Relaxed crystal structures

Pd3Ag (Cmmm), relaxed in r2SCAN:
{"group": "Cmmm", "cell": {"a": 5.553, "b": 8.033, "c": 2.77}, "sites": [["Pd", "2a", 0, 0, 0], ["Pd", "4f", 0.25, 0.25, 0.5], ["Ag", "2b", 0.5, 0, 0]]}

AgAl3 (Pmmn), relaxed in r2SCAN:
{"group": "Pmmn", "origin": 2, "cell": {"a": 2.882, "b": 3.996, "c": 11.236}, "sites": [["Ag", "2a", 0.25, 0.25, 0.0697], ["Al", "2a", 0.25, 0.25, 0.3143], ["Al", "2a", 0.25, 0.25, 0.565], ["Al", "2a", 0.25, 0.25, 0.8145]]}

Li3Ag (Pmmn), relaxed in r2SCAN:
{"group": "Pmmn", "origin": 2, "cell": {"a": 4.669, "b": 5.808, "c": 4.948}, "sites": [["Li", "2a", 0.25, 0.25, 0.1531], ["Li", "4e", 0.25, 0.5022, 0.6777], ["Ag", "2b", 0.25, 0.75, 0.1864]]}

Ti3Ag (P4/nmm), relaxed in r2SCAN:
{"group": "P4/nmm", "origin": 2, "cell": {"a": 2.894, "c": 16.466}, "sites": [["Ti", "2c", 0.25, 0.25, 0.063], ["Ti", "2c", 0.25, 0.25, 0.3096], ["Ti", "2c", 0.25, 0.25, 0.8103], ["Ag", "2c", 0.25, 0.25, 0.5633]]}

Sr3Ag (Pnma), relaxed in r2SCAN:
{"group": "Pnma", "cell": {"a": 8.416, "b": 11.013, "c": 7.422}, "sites": [["Sr", "4c", 0.0381, 0.25, 0.148], ["Sr", "8d", 0.1748, 0.0668, 0.6651], ["Ag", "4c", 0.3785, 0.25, 0.9467]]}

Na3Ag (Pmmn), relaxed in r2SCAN:
{"group": "Pmmn", "origin": 2, "cell": {"a": 5.382, "b": 6.925, "c": 5.73}, "sites": [["Na", "2a", 0.25, 0.25, 0.1391], ["Na", "4e", 0.25, 0.5031, 0.6808], ["Ag", "2b", 0.25, 0.75, 0.1949]]}
